Relaxed structures from a DFT study of Si on Ru's site at the coherent twin boundary on (111) in Ru (Fm-3m)

They can include metastable forms and reference structures, such as a clean host or a free molecule. Learned potentials proposed many of the starting structures, and made any amorphous part.

A guest at one site (Ru191Si), relaxed in r2SCAN:
192
Lattice="8.0305 -4.6364 0 0 9.2729 0 0 0 34.8831" pbc="T T T"
Ru 4.015 -2.318 0.041
Ru 6.683 -2.302 0.041
Si 0 0 0.041
Ru 2.696 0 0.041
Ru 5.354 0 0.041
Ru 1.348 2.335 0.041
Ru 4.015 2.318 0.041
Ru 6.683 2.302 0.041
Ru 0 4.636 0.041
Ru 2.677 4.636 0.041
Ru 5.335 4.636 0.041
Ru 1.348 6.938 0.041
Ru 5.359 -3.094 2.226
Ru 1.348 -0.778 2.241
Ru 4.011 -0.775 2.233
Ru 6.696 -0.776 2.233
Ru 2.671 1.542 2.226
Ru 0 1.556 2.241
Ru 5.354 1.551 2.233
Ru 1.334 3.861 2.233
Ru 4.02 3.862 2.233
Ru 6.683 3.858 2.241
Ru 0 6.189 2.226
Ru 2.676 6.187 2.233
Ru 6.698 -3.867 4.4
Ru 2.668 -1.54 4.373
Ru 5.349 -1.541 4.403
Ru 1.332 0.769 4.4
Ru 4.022 0.775 4.403
Ru 6.691 0.766 4.403
Ru 0 3.08 4.373
Ru 2.682 3.096 4.403
Ru 5.363 3.096 4.373
Ru 1.34 5.402 4.403
Ru 4.009 5.411 4.403
Ru 0 7.734 4.4
Ru 4.019 -2.32 6.626
Ru 6.689 -2.318 6.623
Ru 0 0 6.626
Ru 2.678 0.003 6.623
Ru 5.354 0 6.615
Ru 1.342 2.318 6.623
Ru 4.012 2.316 6.626
Ru 6.694 2.316 6.623
Ru 0 4.641 6.626
Ru 2.677 4.636 6.615
Ru 5.352 4.639 6.623
Ru 1.337 6.952 6.623
Ru 5.354 -3.091 8.759
Ru 1.338 -0.773 8.762
Ru 4.016 -0.773 8.76
Ru 6.692 -0.772 8.76
Ru 0 1.546 8.762
Ru 2.677 1.546 8.759
Ru 5.354 1.545 8.76
Ru 1.339 3.864 8.76
Ru 4.015 3.864 8.76
Ru 6.692 3.864 8.762
Ru 0 6.182 8.759
Ru 2.677 6.181 8.76
Ru 4.014 -2.318 10.899
Ru 6.692 -2.318 10.898
Ru 0 0 10.899
Ru 2.677 0 10.898
Ru 5.354 0 10.896
Ru 1.338 2.319 10.898
Ru 4.017 2.319 10.899
Ru 6.691 2.318 10.898
Ru 0 4.635 10.899
Ru 2.677 4.636 10.896
Ru 5.353 4.636 10.898
Ru 1.339 6.954 10.898
Ru 6.692 -3.864 13.125
Ru 2.676 -1.545 13.125
Ru 5.353 -1.546 13.125
Ru 1.339 0.773 13.125
Ru 4.015 0.774 13.125
Ru 6.693 0.772 13.125
Ru 0 3.09 13.125
Ru 2.678 3.091 13.125
Ru 5.354 3.091 13.125
Ru 1.338 5.409 13.125
Ru 4.015 5.41 13.125
Ru 0 7.727 13.125
Ru 5.353 -3.091 15.29
Ru 1.338 -0.773 15.291
Ru 4.016 -0.773 15.291
Ru 6.692 -0.772 15.291
Ru 0 1.545 15.291
Ru 2.677 1.546 15.29
Ru 5.353 1.545 15.291
Ru 1.338 3.864 15.291
Ru 4.015 3.864 15.291
Ru 6.692 3.864 15.291
Ru 0 6.182 15.29
Ru 2.677 6.182 15.291
Ru 4.015 -2.318 17.482
Ru 6.692 -2.318 17.482
Ru 0 0 17.482
Ru 2.677 0 17.482
Ru 5.354 0 17.482
Ru 1.338 2.318 17.482
Ru 4.015 2.318 17.482
Ru 6.692 2.318 17.482
Ru 0 4.636 17.482
Ru 2.677 4.636 17.482
Ru 5.354 4.636 17.482
Ru 1.338 6.955 17.482
Ru 6.692 -3.864 19.674
Ru 2.677 -1.546 19.675
Ru 5.353 -1.545 19.674
Ru 1.338 0.773 19.674
Ru 4.016 0.773 19.674
Ru 6.692 0.772 19.674
Ru 0 3.091 19.675
Ru 2.677 3.091 19.674
Ru 5.353 3.091 19.675
Ru 1.338 5.409 19.674
Ru 4.015 5.409 19.674
Ru 0 7.728 19.674
Ru 5.354 -3.091 21.84
Ru 1.339 -0.773 21.84
Ru 4.015 -0.774 21.84
Ru 6.693 -0.772 21.84
Ru 0 1.546 21.84
Ru 2.676 1.545 21.84
Ru 5.353 1.546 21.84
Ru 1.338 3.864 21.84
Ru 4.015 3.863 21.84
Ru 6.692 3.864 21.84
Ru 0 6.182 21.84
Ru 2.678 6.182 21.84
Ru 4.017 -2.319 24.066
Ru 6.691 -2.318 24.067
Ru 0 0 24.066
Ru 2.677 0 24.067
Ru 5.354 0 24.069
Ru 1.339 2.319 24.067
Ru 4.014 2.318 24.066
Ru 6.692 2.318 24.067
Ru 0 4.638 24.066
Ru 2.677 4.636 24.069
Ru 5.353 4.637 24.067
Ru 1.338 6.954 24.067
Ru 6.692 -3.864 26.203
Ru 2.677 -1.546 26.205
Ru 5.354 -1.545 26.204
Ru 1.338 0.773 26.203
Ru 4.016 0.773 26.204
Ru 6.692 0.772 26.204
Ru 0 3.091 26.205
Ru 2.677 3.091 26.204
Ru 5.354 3.091 26.205
Ru 1.339 5.409 26.204
Ru 4.015 5.409 26.204
Ru 0 7.727 26.203
Ru 4.012 -2.316 28.339
Ru 6.694 -2.316 28.341
Ru 0 0 28.339
Ru 2.678 -0.003 28.341
Ru 5.354 0 28.35
Ru 1.337 2.321 28.341
Ru 4.019 2.32 28.339
Ru 6.689 2.318 28.341
Ru 0 4.632 28.339
Ru 2.677 4.636 28.35
Ru 5.352 4.634 28.341
Ru 1.342 6.955 28.341
Ru 5.363 -3.096 30.592
Ru 1.332 -0.769 30.565
Ru 4.022 -0.775 30.562
Ru 6.691 -0.766 30.562
Ru 0 1.538 30.565
Ru 2.668 1.54 30.592
Ru 5.349 1.541 30.562
Ru 1.34 3.87 30.562
Ru 4.009 3.861 30.562
Ru 6.698 3.867 30.565
Ru 0 6.193 30.592
Ru 2.682 6.177 30.562
Ru 6.683 -3.858 32.724
Ru 5.354 -1.551 32.731
Ru 2.671 -1.542 32.739
Ru 1.348 0.778 32.724
Ru 4.011 0.775 32.731
Ru 6.696 0.776 32.731
Ru 0 3.084 32.739
Ru 2.676 3.086 32.731
Ru 5.359 3.094 32.739
Ru 1.334 5.412 32.731
Ru 4.02 5.411 32.731
Ru 0 7.717 32.724
